Relaxed point defects in CdZn19Sn20N40 (P-4)

Each is one defect in a periodic cell, named by the atoms that it adds and removes. Nearby atoms may have rearranged, and its site needn't be the most stable one. Unless it was free, the lattice is the bulk crystal's, which may come from another functional.

One N vacancy (CdN39Sn20Zn19, charge -1), loosely relaxed in r2SCAN:
79
Lattice="0 0 9.4468 10.7077 0 0 0 10.7077 0" pbc="T T T"
Zn 7.462 1.083 0.012
Zn 4.292 2.122 0.005
Zn 8.533 4.265 0.012
Zn 2.138 6.442 0
Zn 9.645 7.491 0.012
Zn 6.455 8.565 0.006
Zn 3.265 9.618 0.007
Cd 0.066 0.226 0.192
N 3.854 0.493 1.136
N 4.776 3.752 1.148
N 5.89 6.952 1.147
N 7.937 2.698 1.155
N 1.583 4.823 1.173
N 9.093 5.881 1.151
N 2.678 8.019 1.167
N 10.162 9.03 1.247
N 7.007 10.153 1.166
Sn 2.125 1.101 2.182
Sn 9.619 2.079 2.268
Sn 6.376 3.218 2.367
Sn 3.193 4.262 2.373
Sn 10.671 5.331 2.382
Sn 7.49 6.418 2.359
Sn 4.291 7.489 2.362
Sn 1.097 8.56 2.409
Sn 8.57 9.633 2.426
Sn 5.398 10.692 2.373
N 2.657 2.648 3.549
N 10.133 3.705 3.549
N 1.642 10.215 3.536
N 9.072 0.536 3.627
N 5.88 1.607 3.579
N 6.939 4.823 3.563
N 3.74 5.879 3.56
N 0.54 6.932 3.581
N 8.023 8.002 3.59
N 4.836 9.084 3.573
Zn 0.024 0.009 4.694
Zn 7.471 1.077 4.739
Zn 4.26 2.117 4.701
Zn 1.051 3.19 4.689
Zn 8.538 4.268 4.697
Zn 5.346 5.347 4.718
Zn 2.148 6.407 4.727
Zn 9.639 7.478 4.731
Zn 6.423 8.545 4.739
Zn 3.229 9.655 4.7
N 3.765 0.527 5.873
N 0.536 1.604 5.884
N 8.012 2.695 5.874
N 4.811 3.733 5.859
N 1.592 4.799 5.869
N 9.093 5.868 5.874
N 5.885 6.939 5.885
N 2.684 8.027 5.861
N 10.188 9.102 5.872
N 6.956 10.159 5.882
Sn 9.624 2.158 7.047
Sn 2.16 1.071 7.056
Sn 6.41 3.212 7.083
Sn 3.217 4.286 7.056
Sn 10.703 5.361 7.07
Sn 7.496 6.426 7.086
Sn 4.282 7.496 7.079
Sn 1.085 8.57 7.075
Sn 8.577 9.643 7.071
Sn 5.358 10.696 7.089
N 9.033 0.584 8.245
N 5.875 1.605 8.276
N 2.688 2.675 8.279
N 10.173 3.744 8.298
N 6.946 4.824 8.283
N 3.732 5.887 8.278
N 0.537 6.962 8.281
N 8.056 8.032 8.283
N 4.849 9.077 8.288
N 1.693 10.16 8.255
Zn 1.15 3.376 9.336
Zn 5.335 5.345 9.444

One Cd vacancy (N40Sn20Zn19, charge -1, atomic moments summing to 0.8 μB), loosely relaxed in r2SCAN:
79
Lattice="0 0 9.4468 10.7077 0 0 0 10.7077 0" pbc="T T T"
Zn 7.469 1.064 0
Zn 6.45 8.565 0
N 4.814 3.746 1.149
N 9.096 5.861 1.146
N 3.761 0.531 1.162
N 0.588 1.786 1.231
N 8.015 2.674 1.151
N 1.609 4.846 1.151
N 5.894 6.957 1.154
N 2.689 8.03 1.159
N 10.141 8.99 1.202
N 6.956 10.167 1.168
Sn 2.139 1.048 2.346
Sn 1.053 8.572 2.334
Sn 8.595 9.629 2.338
Sn 9.621 2.135 2.354
Sn 6.421 3.213 2.358
Sn 3.208 4.28 2.354
Sn 10.703 5.365 2.366
Sn 7.508 6.434 2.358
Sn 4.286 7.495 2.359
Sn 5.359 10.702 2.372
N 9.102 0.531 3.56
N 5.897 1.609 3.566
N 2.682 2.67 3.56
N 10.16 3.754 3.568
N 6.954 4.823 3.554
N 3.757 5.879 3.556
N 0.558 6.95 3.576
N 8.018 8.031 3.576
N 4.813 9.095 3.573
N 1.605 10.165 3.559
Zn 7.504 1.064 4.727
Zn 4.287 2.143 4.714
Zn 1.067 3.203 4.711
Zn 8.56 4.292 4.713
Zn 5.357 5.351 4.716
Zn 2.154 6.418 4.719
Zn 9.649 7.509 4.71
Zn 6.425 8.555 4.724
Zn 3.204 9.634 4.731
Zn 0.003 10.705 4.721
N 3.753 0.551 5.859
N 0.538 1.607 5.878
N 8.031 2.695 5.86
N 4.819 3.75 5.871
N 1.61 4.809 5.867
N 9.102 5.897 5.865
N 5.885 6.948 5.88
N 2.675 8.011 5.869
N 10.178 9.102 5.885
N 6.959 10.157 5.869
Sn 2.131 1.05 7.1
Sn 9.638 2.129 7.087
Sn 6.427 3.204 7.074
Sn 3.212 4.281 7.077
Sn 0.004 5.363 7.065
Sn 7.499 6.427 7.078
Sn 4.279 7.503 7.08
Sn 1.08 8.601 7.109
Sn 8.583 9.648 7.102
Sn 5.35 10.704 7.067
N 8.947 0.597 8.222
N 1.738 10.14 8.244
N 5.851 1.613 8.278
N 2.67 2.685 8.278
N 10.168 3.76 8.267
N 6.958 4.814 8.278
N 3.751 5.888 8.282
N 0.545 6.956 8.271
N 8.042 8.02 8.283
N 4.858 9.091 8.285
Zn 4.261 2.138 9.442
Zn 1.067 3.24 9.421
Zn 8.566 4.266 9.435
Zn 5.357 5.354 9.44
Zn 2.145 6.445 9.435
Zn 9.656 7.497 9.442
Zn 3.227 9.633 9.441

One Zn vacancy (CdN40Sn20Zn18, charge -1, atomic moments summing to 0.8 μB), loosely relaxed in r2SCAN:
79
Lattice="0 0 9.4468 10.7077 0 0 0 10.7077 0" pbc="T T T"
Zn 4.269 2.135 -0.001
Zn 1.095 3.242 0.003
Zn 2.112 6.443 0.008
Zn 9.614 7.461 -0.001
N 3.73 0.507 1.164
N 8.042 2.663 1.169
N 4.774 3.636 1.186
N 1.603 4.841 1.172
N 9.111 5.857 1.165
N 5.946 7.139 1.218
N 2.657 8.042 1.163
N 6.97 10.196 1.166
N 0.579 1.733 1.267
N 10.126 8.97 1.262
Sn 6.392 3.22 2.32
Sn 3.241 4.28 2.331
Sn 7.49 6.392 2.338
Sn 4.274 7.486 2.343
Sn 5.348 0.01 2.369
Sn 2.173 1.097 2.412
Sn 9.623 2.162 2.411
Sn 0.003 5.348 2.382
Sn 1.08 8.547 2.411
Sn 8.538 9.617 2.407
N 9.099 0.525 3.579
N 5.902 1.604 3.565
N 2.682 2.706 3.606
N 10.156 3.767 3.608
N 6.944 4.808 3.551
N 3.759 5.885 3.552
N 0.55 6.938 3.601
N 8.012 7.995 3.586
N 4.812 9.099 3.558
N 1.607 10.178 3.579
Zn 7.475 1.076 4.722
Zn 4.313 2.176 4.717
Zn 1.079 3.233 4.731
Zn 8.533 4.306 4.734
Zn 5.354 5.351 4.725
Zn 2.173 6.395 4.729
Zn 9.628 7.47 4.718
Zn 6.398 8.531 4.718
Zn 3.234 9.634 4.717
Zn 0 10.705 4.722
N 3.77 0.55 5.841
N 7.999 2.68 5.848
N 2.705 8.025 5.841
N 6.939 10.152 5.841
N 0.528 1.604 5.866
N 4.822 3.76 5.9
N 1.615 4.811 5.891
N 9.1 5.902 5.879
N 5.892 6.946 5.893
N 10.172 9.095 5.858
Sn 2.163 1.087 7.035
Sn 9.613 2.172 7.036
Sn 1.089 8.535 7.03
Sn 8.544 9.62 7.036
Sn 5.357 0.009 7.063
Sn 6.425 3.248 7.123
Sn 3.233 4.3 7.123
Sn 10.703 5.349 7.075
Sn 7.482 6.392 7.121
Sn 4.293 7.483 7.1
N 8.972 0.575 8.18
N 3.594 5.959 8.245
N 1.733 10.126 8.175
N 5.866 1.605 8.277
N 2.672 2.664 8.279
N 10.206 3.728 8.279
N 7.084 4.779 8.266
N 0.502 6.975 8.275
N 8.037 8.039 8.276
N 4.842 9.111 8.271
Cd 0.002 -0.001 9.445
Zn 7.463 1.092 9.441
Zn 8.581 4.256 9.445
Zn 6.444 8.597 9.423
Zn 3.242 9.619 9.441

One Sn vacancy (CdN40Sn19Zn19, charge -4), relaxed in r2SCAN:
79
Lattice="0 0 9.4468 10.7077 0 0 0 10.7077 0" pbc="T T T"
Zn 7.473 1.088 0.018
Zn 4.26 2.167 0.027
Zn 1.051 3.297 0.036
Zn 8.599 4.27 0.032
Zn 5.356 5.352 0.037
Zn 2.105 6.436 0.034
Zn 9.66 7.402 0.038
Zn 6.449 8.54 0.028
Zn 3.234 9.618 0.019
N 1.717 4.82 1.002
N 8.99 5.879 1.003
N 3.742 0.542 1.168
N 0.563 1.73 1.243
N 8.045 2.648 1.172
N 4.836 3.74 1.183
N 5.873 6.966 1.182
N 2.66 8.058 1.174
N 10.144 8.971 1.245
N 6.966 10.166 1.167
Sn 3.118 4.331 2.306
Sn 7.591 6.378 2.306
Sn 5.354 0 2.359
Sn 2.144 1.104 2.401
Sn 6.444 3.231 2.359
Sn 4.265 7.478 2.358
Sn 8.563 9.601 2.399
Sn 9.664 2.269 2.454
Sn 1.043 8.437 2.458
N 9.096 0.518 3.544
N 1.614 10.188 3.547
N 5.894 1.608 3.553
N 2.714 2.712 3.579
N 6.949 4.832 3.572
N 3.764 5.877 3.571
N 7.996 7.996 3.579
N 4.816 9.098 3.552
N 10.134 3.659 3.775
N 0.58 7.045 3.78
Zn 7.505 1.076 4.693
Zn 4.298 2.174 4.707
Zn 1.071 3.259 4.693
Zn 8.583 4.323 4.697
Zn 5.357 5.354 4.718
Zn 2.13 6.384 4.699
Zn 9.641 7.439 4.689
Zn 6.412 8.533 4.707
Zn 3.205 9.625 4.694
Zn 0.001 10.703 4.687
N 3.78 0.535 5.838
N 6.927 10.172 5.839
N 0.56 1.573 5.878
N 7.967 2.681 5.863
N 4.798 3.755 5.894
N 1.634 4.81 5.927
N 9.077 5.896 5.927
N 5.912 6.954 5.896
N 2.747 8.026 5.871
N 10.148 9.134 5.881
Sn 2.174 1.069 7.044
Sn 9.625 2.166 6.99
Sn 1.084 8.539 6.989
Sn 8.534 9.638 7.047
Sn 5.353 0.001 7.078
Sn 6.399 3.204 7.09
Sn 3.211 4.291 7.142
Sn 0.001 5.351 7.083
Sn 7.498 6.415 7.141
Sn 4.311 7.5 7.097
N 8.963 0.599 8.18
N 10.158 3.719 8.241
N 0.548 6.984 8.241
N 1.745 10.107 8.177
N 5.851 1.599 8.3
N 2.678 2.641 8.279
N 6.926 4.788 8.287
N 3.779 5.916 8.294
N 8.03 8.064 8.281
N 4.857 9.108 8.302
Cd 0.001 10.701 9.444

One Sn vacancy (CdN40Sn19Zn19, charge -3, atomic moments summing to 0.7 μB), loosely relaxed in r2SCAN:
79
Lattice="0 0 9.4468 10.7077 0 0 0 10.7077 0" pbc="T T T"
Zn 7.471 1.084 0.015
Zn 4.259 2.164 0.025
Zn 8.607 4.28 0.044
Zn 5.357 5.35 0.031
Zn 2.112 6.43 0.027
Zn 9.66 7.399 0.035
Zn 6.446 8.538 0.017
Zn 3.246 9.622 0.012
Zn 1.037 3.307 0.05
N 1.73 4.828 1.025
N 9.003 5.887 1.026
N 3.739 0.539 1.168
N 8.047 2.648 1.167
N 4.835 3.738 1.179
N 5.871 6.964 1.175
N 2.672 8.05 1.164
N 10.136 8.974 1.238
N 6.962 10.16 1.162
N 0.564 1.735 1.25
Sn 3.144 4.312 2.324
Sn 7.576 6.377 2.309
Sn 5.354 0.001 2.358
Sn 2.147 1.107 2.398
Sn 6.445 3.224 2.356
Sn 4.275 7.476 2.361
Sn 1.065 8.505 2.395
Sn 8.554 9.609 2.398
Sn 9.662 2.272 2.456
N 9.098 0.521 3.544
N 5.895 1.606 3.552
N 2.714 2.7 3.589
N 6.947 4.825 3.569
N 3.764 5.875 3.574
N 7.995 7.997 3.574
N 4.812 9.098 3.552
N 1.61 10.179 3.552
N 10.141 3.677 3.767
N 0.597 7.093 3.792
Zn 10.701 0.003 4.691
Zn 7.506 1.077 4.695
Zn 4.305 2.166 4.713
Zn 1.064 3.25 4.694
Zn 8.583 4.316 4.695
Zn 5.362 5.34 4.721
Zn 2.157 6.371 4.71
Zn 9.603 7.439 4.697
Zn 6.408 8.534 4.706
Zn 3.214 9.636 4.7
N 3.774 0.536 5.848
N 6.929 10.168 5.834
N 0.554 1.564 5.885
N 7.969 2.68 5.867
N 4.801 3.747 5.899
N 1.629 4.809 5.922
N 9.078 5.895 5.924
N 5.904 6.949 5.89
N 2.718 8.024 5.853
N 10.165 9.109 5.86
Sn 9.62 2.164 6.998
Sn 1.084 8.546 7.019
Sn 8.536 9.627 7.032
Sn 2.171 1.075 7.055
Sn 6.404 3.203 7.098
Sn 3.213 4.287 7.134
Sn 10.706 5.35 7.085
Sn 7.492 6.413 7.135
Sn 4.301 7.495 7.081
Sn 5.357 10.705 7.076
N 8.961 0.584 8.169
N 10.158 3.722 8.248
N 1.742 10.115 8.191
N 5.849 1.596 8.301
N 2.668 2.655 8.291
N 6.933 4.791 8.292
N 3.774 5.913 8.288
N 0.55 6.979 8.25
N 8.033 8.058 8.276
N 4.85 9.098 8.287
Cd 10.697 0.014 9.442

One interstitial N atom (CdN41Sn20Zn19, charge +1, atomic moments summing to 1.5 μB), loosely relaxed in r2SCAN:
81
Lattice="0 0 9.4468 10.7077 0 0 0 10.7077 0" pbc="T T T"
Zn 1.055 3.241 0.035
Zn 8.574 4.251 0.026
Zn 5.34 5.334 0.029
Zn 2.126 6.444 0.029
Zn 9.625 7.467 0.028
Zn 6.448 8.588 0.029
Zn 3.246 9.655 0.023
Cd 0.021 10.705 0.028
Zn 4.048 2.219 0.246
Zn 7.735 0.984 0.258
N 4.787 3.796 1.239
N 1.602 4.844 1.178
N 9.09 5.859 1.167
N 5.89 6.962 1.152
N 2.674 8.05 1.162
N 3.696 0.516 1.252
N 0.577 1.73 1.298
N 8.085 2.693 1.252
N 10.129 8.971 1.28
N 6.995 10.117 1.259
Sn 4.281 7.499 2.349
Sn 6.421 3.219 2.387
Sn 3.175 4.323 2.426
Sn 10.702 5.368 2.376
Sn 7.489 6.413 2.357
Sn 1.083 8.531 2.408
Sn 5.354 10.702 2.397
Sn 2.125 1.072 2.483
Sn 9.665 2.175 2.485
Sn 8.577 9.584 2.482
N 9.116 0.525 3.615
N 5.89 1.611 3.578
N 2.674 2.707 3.626
N 10.2 3.8 3.631
N 6.947 4.83 3.584
N 3.728 5.932 3.586
N 0.543 6.938 3.613
N 8.03 7.96 3.625
N 4.807 9.085 3.579
N 1.566 10.146 3.61
Zn 7.494 1.07 4.709
Zn 4.29 2.17 4.711
Zn 8.598 4.367 4.702
Zn 5.326 5.405 4.697
Zn 6.405 8.474 4.697
Zn 3.169 9.581 4.699
Zn 1.077 3.24 4.775
Zn 2.137 6.402 4.761
Zn 9.653 7.468 4.761
Zn 10.698 10.682 4.773
N 3.711 0.533 5.789
N 8.069 2.71 5.795
N 4.776 3.797 5.841
N 6.976 10.118 5.79
N 0.532 1.604 5.898
N 1.608 4.817 5.939
N 9.099 5.899 5.938
N 5.882 6.942 5.926
N 2.691 8.003 5.897
N 10.169 9.09 5.913
Sn 6.487 3.405 6.875
Sn 5.288 10.519 6.86
Sn 2.164 1.076 7.06
Sn 9.622 2.168 7.061
Sn 3.214 4.28 7.124
Sn 10.706 5.357 7.129
Sn 7.5 6.458 7.13
Sn 4.271 7.457 7.125
Sn 1.081 8.544 7.084
Sn 8.54 9.632 7.066
N 5.865 1.611 7.796
N 8.963 0.586 8.206
N 1.745 10.135 8.208
N 2.678 2.661 8.313
N 10.165 3.734 8.307
N 6.959 4.81 8.306
N 3.738 5.873 8.337
N 0.529 6.969 8.319
N 8.035 8.057 8.319
N 4.844 9.102 8.289
N 5.892 1.598 9.083

One interstitial N atom (CdN41Sn20Zn19, charge +3), loosely relaxed in r2SCAN:
81
Lattice="0 0 9.4468 10.7077 0 0 0 10.7077 0" pbc="T T T"
Zn 1.03 3.251 0.039
Zn 8.587 4.267 0.02
Zn 5.335 5.345 0.032
Zn 2.117 6.442 0.032
Zn 9.647 7.465 0.034
Zn 6.454 8.573 0.031
Zn 3.237 9.625 0.021
Cd 0.046 10.697 0.03
Zn 7.866 0.961 0.312
Zn 3.877 2.25 0.31
N 3.702 0.51 1.233
N 8.068 2.697 1.228
N 4.786 3.769 1.211
N 1.602 4.843 1.178
N 9.093 5.858 1.167
N 5.893 6.96 1.156
N 2.675 8.043 1.171
N 6.984 10.143 1.228
N 0.573 1.735 1.3
N 10.132 8.975 1.283
Sn 4.285 7.501 2.349
Sn 6.419 3.228 2.39
Sn 3.168 4.326 2.426
Sn 10.704 5.37 2.378
Sn 7.494 6.412 2.353
Sn 1.083 8.528 2.414
Sn 5.35 10.694 2.401
Sn 2.116 1.069 2.492
Sn 9.664 2.182 2.491
Sn 8.579 9.583 2.477
N 9.105 0.529 3.611
N 5.888 1.61 3.567
N 2.685 2.704 3.624
N 10.193 3.8 3.634
N 6.944 4.828 3.588
N 3.738 5.924 3.587
N 0.543 6.937 3.616
N 8.028 7.968 3.621
N 4.819 9.085 3.588
N 1.58 10.144 3.62
Zn 7.481 1.075 4.693
Zn 4.301 2.168 4.696
Zn 8.607 4.383 4.692
Zn 5.33 5.423 4.686
Zn 6.415 8.458 4.688
Zn 3.165 9.549 4.687
Zn 1.085 3.242 4.767
Zn 2.132 6.4 4.755
Zn 9.66 7.47 4.757
Zn 10.69 10.686 4.765
N 3.725 0.552 5.802
N 8.06 2.688 5.805
N 6.988 10.139 5.805
N 0.531 1.607 5.881
N 4.766 3.771 5.859
N 1.608 4.82 5.927
N 9.095 5.9 5.934
N 5.886 6.942 5.933
N 2.697 7.997 5.895
N 10.172 9.093 5.903
Sn 6.542 3.573 6.785
Sn 5.234 10.351 6.772
Sn 2.138 1.065 7.056
Sn 9.647 2.185 7.063
Sn 3.183 4.273 7.13
Sn 0.002 5.361 7.122
Sn 7.528 6.513 7.135
Sn 4.251 7.404 7.127
Sn 1.082 8.536 7.075
Sn 8.568 9.639 7.076
N 5.866 1.611 7.955
N 8.969 0.605 8.199
N 1.752 10.124 8.201
N 2.648 2.651 8.296
N 10.163 3.747 8.304
N 6.967 4.851 8.308
N 3.729 5.845 8.349
N 0.534 6.967 8.314
N 8.053 8.086 8.336
N 4.838 9.058 8.293
N 5.875 1.607 9.107

One interstitial N atom (CdN41Sn20Zn19, charge -1), loosely relaxed in r2SCAN:
81
Lattice="0 0 9.4468 10.7077 0 0 0 10.7077 0" pbc="T T T"
Cd 10.647 0.103 0.018
Zn 5.334 5.313 0.012
N 7.379 2.496 0.926
N 8.718 2.724 0.88
N 5.86 6.94 1.134
N 2.653 8.05 1.139
N 3.796 0.514 1.167
N 4.658 3.754 1.151
N 1.522 4.879 1.15
N 9.076 5.935 1.158
N 10.122 9.01 1.231
N 6.937 10.094 1.166
N 0.723 1.744 1.286
Sn 7.456 6.42 2.346
Sn 4.258 7.491 2.328
Sn 2.254 1.075 2.428
Sn 6.223 3.231 2.419
Sn 3.098 4.31 2.362
Sn 10.655 5.393 2.386
Sn 1.066 8.57 2.374
Sn 8.547 9.65 2.389
Sn 5.377 10.692 2.386
Sn 9.822 2.181 2.499
N 3.736 5.897 3.542
N 4.788 9.079 3.548
N 9.082 0.56 3.583
N 5.823 1.587 3.627
N 2.684 2.713 3.626
N 6.934 4.821 3.566
N 0.533 6.98 3.584
N 7.992 8.022 3.556
N 1.587 10.181 3.567
N 10.204 3.835 3.684
Zn 10.696 0.015 4.733
Zn 7.467 1.102 4.727
Zn 8.526 4.308 4.737
Zn 5.32 5.362 4.726
Zn 2.158 6.445 4.7
Zn 9.611 7.515 4.695
Zn 6.383 8.528 4.694
Zn 3.184 9.606 4.697
Zn 4.259 2.172 4.781
Zn 1.098 3.245 4.786
N 3.68 0.522 5.808
N 6.908 10.151 5.799
N 0.491 1.62 5.884
N 7.984 2.711 5.873
N 4.816 3.775 5.903
N 1.652 4.864 5.865
N 9.076 5.927 5.853
N 5.86 6.952 5.874
N 2.674 8.024 5.867
N 10.162 9.11 5.854
Sn 2.126 1.095 7.047
Sn 0.021 5.42 7
Sn 8.512 9.622 7
Sn 5.28 10.655 6.977
Sn 9.587 2.188 7.079
Sn 6.402 3.205 7.122
Sn 3.208 4.295 7.102
Sn 7.472 6.424 7.068
Sn 4.261 7.479 7.087
Sn 1.068 8.585 7.052
N 8.905 0.561 8.159
N 5.726 1.554 8.16
N 10.241 3.819 8.181
N 1.697 10.163 8.215
N 2.647 2.683 8.27
N 6.969 4.83 8.3
N 3.729 5.893 8.311
N 0.517 6.996 8.264
N 8.013 8.04 8.256
N 4.817 9.087 8.262
Zn 7.248 0.867 9.287
Zn 8.704 4.445 9.32
Zn 4.233 2.123 9.429
Zn 1.061 3.26 9.428
Zn 2.103 6.452 9.433
Zn 9.612 7.518 9.414
Zn 6.406 8.526 9.418
Zn 3.238 9.643 9.436

One interstitial N atom (CdN41Sn20Zn19, charge -3), loosely relaxed in r2SCAN:
81
Lattice="0 0 9.4468 10.7077 0 0 0 10.7077 0" pbc="T T T"
Zn 4.266 2.121 0.034
Zn 5.338 5.326 0.006
Zn 2.146 6.457 0.004
Zn 3.256 9.633 0.034
Zn 7.53 1.061 0.065
N 9.066 0.543 1.087
N 1.595 4.884 1.146
N 9.095 5.872 1.14
N 5.898 6.911 1.141
N 3.73 0.533 1.195
N 7.909 2.899 1.194
N 4.744 3.756 1.163
N 2.728 8.025 1.17
N 6.784 10.014 1.221
N 0.718 1.86 1.302
N 10.234 8.789 1.293
Sn 9.557 2.048 2.326
Sn 8.625 9.735 2.334
Sn 2.174 1.104 2.44
Sn 6.359 3.284 2.389
Sn 3.158 4.29 2.366
Sn 10.68 5.328 2.36
Sn 7.519 6.453 2.352
Sn 4.325 7.485 2.359
Sn 1.132 8.492 2.431
Sn 5.322 10.691 2.404
N 5.865 1.629 3.569
N 2.73 2.719 3.643
N 10.132 3.728 3.556
N 6.911 4.893 3.588
N 3.753 5.887 3.56
N 0.577 6.872 3.622
N 8.033 8.053 3.558
N 4.781 9.071 3.602
N 1.639 10.156 3.596
N 9.09 0.535 3.825
Zn 1.055 3.239 4.68
Zn 8.537 4.317 4.672
Zn 5.332 5.367 4.747
Zn 2.172 6.385 4.742
Zn 9.642 7.471 4.669
Zn 6.414 8.541 4.683
Zn 0.031 10.7 4.748
Zn 7.45 1.094 4.758
Zn 4.316 2.169 4.761
Zn 3.229 9.627 4.76
N 0.6 1.635 5.847
N 7.965 2.77 5.836
N 10.215 9.038 5.839
N 6.871 10.138 5.829
N 3.782 0.542 5.885
N 4.828 3.768 5.917
N 1.613 4.803 5.892
N 9.098 5.895 5.867
N 5.883 6.963 5.886
N 2.697 8 5.875
Sn 9.624 2.173 6.936
Sn 8.549 9.618 6.935
Sn 2.172 1.096 7.056
Sn 6.426 3.209 7.124
Sn 3.213 4.287 7.096
Sn 10.7 5.345 7.065
Sn 7.499 6.43 7.068
Sn 4.292 7.497 7.089
Sn 1.083 8.532 7.054
Sn 5.37 10.705 7.115
N 8.977 0.578 7.938
N 10.154 3.734 8.248
N 8.051 8.044 8.244
N 1.755 10.125 8.184
N 5.895 1.599 8.336
N 2.694 2.682 8.287
N 6.937 4.852 8.275
N 3.745 5.897 8.29
N 0.553 6.937 8.264
N 4.824 9.084 8.289
Zn 1.08 3.26 9.425
Zn 8.544 4.305 9.426
Zn 9.648 7.459 9.426
Zn 6.433 8.526 9.433
Cd 0.049 10.698 9.427

One interstitial N atom (CdN41Sn20Zn19, charge +2, atomic moments summing to 0.7 μB), loosely relaxed in r2SCAN:
81
Lattice="0 0 9.4468 10.7077 0 0 0 10.7077 0" pbc="T T T"
Zn 1.035 3.245 0.035
Zn 8.592 4.263 0.026
Zn 5.33 5.345 0.03
Zn 2.115 6.443 0.031
Zn 9.64 7.467 0.032
Zn 6.453 8.574 0.027
Zn 3.243 9.63 0.022
Cd 0.043 10.693 0.025
Zn 7.823 0.968 0.289
Zn 3.923 2.243 0.286
N 3.696 0.518 1.231
N 8.078 2.692 1.23
N 4.781 3.775 1.212
N 1.601 4.839 1.178
N 9.097 5.861 1.173
N 5.891 6.961 1.157
N 2.673 8.043 1.169
N 6.99 10.138 1.23
N 0.574 1.728 1.293
N 10.132 8.976 1.281
Sn 5.354 0.005 2.39
Sn 6.416 3.214 2.378
Sn 3.169 4.322 2.425
Sn -0.001 5.366 2.381
Sn 7.492 6.409 2.358
Sn 4.283 7.499 2.353
Sn 1.082 8.532 2.412
Sn 2.118 1.075 2.486
Sn 9.666 2.173 2.485
Sn 8.578 9.588 2.475
N 9.103 0.529 3.614
N 5.888 1.613 3.574
N 2.683 2.704 3.627
N 10.195 3.793 3.63
N 6.945 4.819 3.579
N 3.74 5.922 3.584
N 0.546 6.937 3.615
N 8.025 7.969 3.619
N 4.811 9.097 3.576
N 1.571 10.151 3.612
Zn 7.482 1.074 4.707
Zn 4.3 2.169 4.71
Zn 8.602 4.369 4.697
Zn 5.329 5.398 4.697
Zn 6.405 8.473 4.694
Zn 3.168 9.585 4.694
Zn 1.081 3.238 4.769
Zn 2.141 6.4 4.754
Zn 9.655 7.471 4.754
Zn 10.689 10.682 4.766
N 3.724 0.548 5.808
N 8.061 2.699 5.81
N 6.98 10.132 5.809
N 0.53 1.602 5.886
N 4.776 3.777 5.866
N 1.605 4.818 5.928
N 9.096 5.9 5.929
N 5.887 6.938 5.924
N 2.7 8.003 5.886
N 10.172 9.091 5.904
Sn 5.266 10.444 6.841
Sn 6.517 3.484 6.858
Sn 2.145 1.064 7.056
Sn 9.635 2.174 7.061
Sn 3.198 4.285 7.125
Sn 10.706 5.365 7.12
Sn 7.516 6.486 7.131
Sn 4.263 7.426 7.119
Sn 1.085 8.537 7.072
Sn 8.558 9.634 7.07
N 5.872 1.613 7.9
N 8.969 0.594 8.205
N 1.753 10.122 8.201
N 2.658 2.657 8.298
N 10.165 3.743 8.299
N 6.969 4.84 8.321
N 3.729 5.864 8.342
N 0.532 6.97 8.313
N 8.047 8.071 8.328
N 4.84 9.07 8.295
N 5.876 1.609 9.094

One interstitial N atom (CdN41Sn20Zn19, charge -2, atomic moments summing to 0.8 μB), loosely relaxed in r2SCAN:
81
Lattice="0 0 9.4468 10.7077 0 0 0 10.7077 0" pbc="T T T"
Zn 7.525 1.059 0.026
Zn 4.27 2.121 0.03
Zn 5.341 5.331 0.007
Zn 2.142 6.454 0.004
Zn 3.253 9.628 0.024
N 9.052 0.55 1.101
N 1.593 4.87 1.143
N 9.097 5.874 1.141
N 5.896 6.921 1.142
N 3.726 0.532 1.185
N 7.929 2.859 1.201
N 4.754 3.753 1.158
N 2.714 8.028 1.167
N 6.797 10.044 1.218
N 0.694 1.826 1.291
N 10.211 8.835 1.289
Sn 2.173 1.097 2.434
Sn 9.57 2.06 2.364
Sn 6.363 3.27 2.388
Sn 3.167 4.293 2.36
Sn 10.683 5.331 2.361
Sn 7.515 6.45 2.352
Sn 4.315 7.487 2.357
Sn 1.123 8.508 2.427
Sn 8.598 9.729 2.367
Sn 5.314 10.7 2.402
N 5.866 1.627 3.57
N 2.724 2.714 3.626
N 10.142 3.738 3.567
N 6.916 4.883 3.582
N 3.753 5.886 3.558
N 0.571 6.888 3.608
N 8.031 8.045 3.564
N 4.784 9.074 3.593
N 1.635 10.16 3.594
N 9.092 0.535 3.826
Zn 1.066 3.24 4.687
Zn 8.538 4.32 4.679
Zn 5.336 5.367 4.743
Zn 2.168 6.389 4.733
Zn 9.641 7.47 4.675
Zn 6.409 8.541 4.688
Zn 7.448 1.097 4.762
Zn 4.311 2.168 4.756
Zn 3.23 9.625 4.753
Zn 0.033 10.697 4.753
N 0.602 1.634 5.847
N 7.971 2.766 5.84
N 10.217 9.038 5.841
N 6.879 10.14 5.833
N 3.785 0.541 5.88
N 4.825 3.766 5.915
N 1.613 4.811 5.894
N 9.099 5.895 5.872
N 5.886 6.96 5.888
N 2.701 7.998 5.87
Sn 9.63 2.178 6.935
Sn 8.553 9.615 6.936
Sn 1.089 8.528 7.049
Sn 2.177 1.095 7.052
Sn 6.424 3.215 7.119
Sn 3.212 4.286 7.098
Sn 10.699 5.346 7.069
Sn 7.499 6.429 7.076
Sn 4.293 7.493 7.091
Sn 5.368 10.702 7.11
N 9 0.573 7.95
N 10.158 3.731 8.25
N 8.05 8.048 8.248
N 1.754 10.123 8.177
N 5.897 1.599 8.325
N 2.693 2.677 8.29
N 6.944 4.844 8.286
N 3.743 5.894 8.295
N 0.549 6.942 8.269
N 4.828 9.084 8.29
Zn 1.077 3.249 9.428
Zn 8.553 4.286 9.432
Zn 9.644 7.466 9.43
Zn 6.439 8.538 9.436
Cd 0.041 10.701 9.415
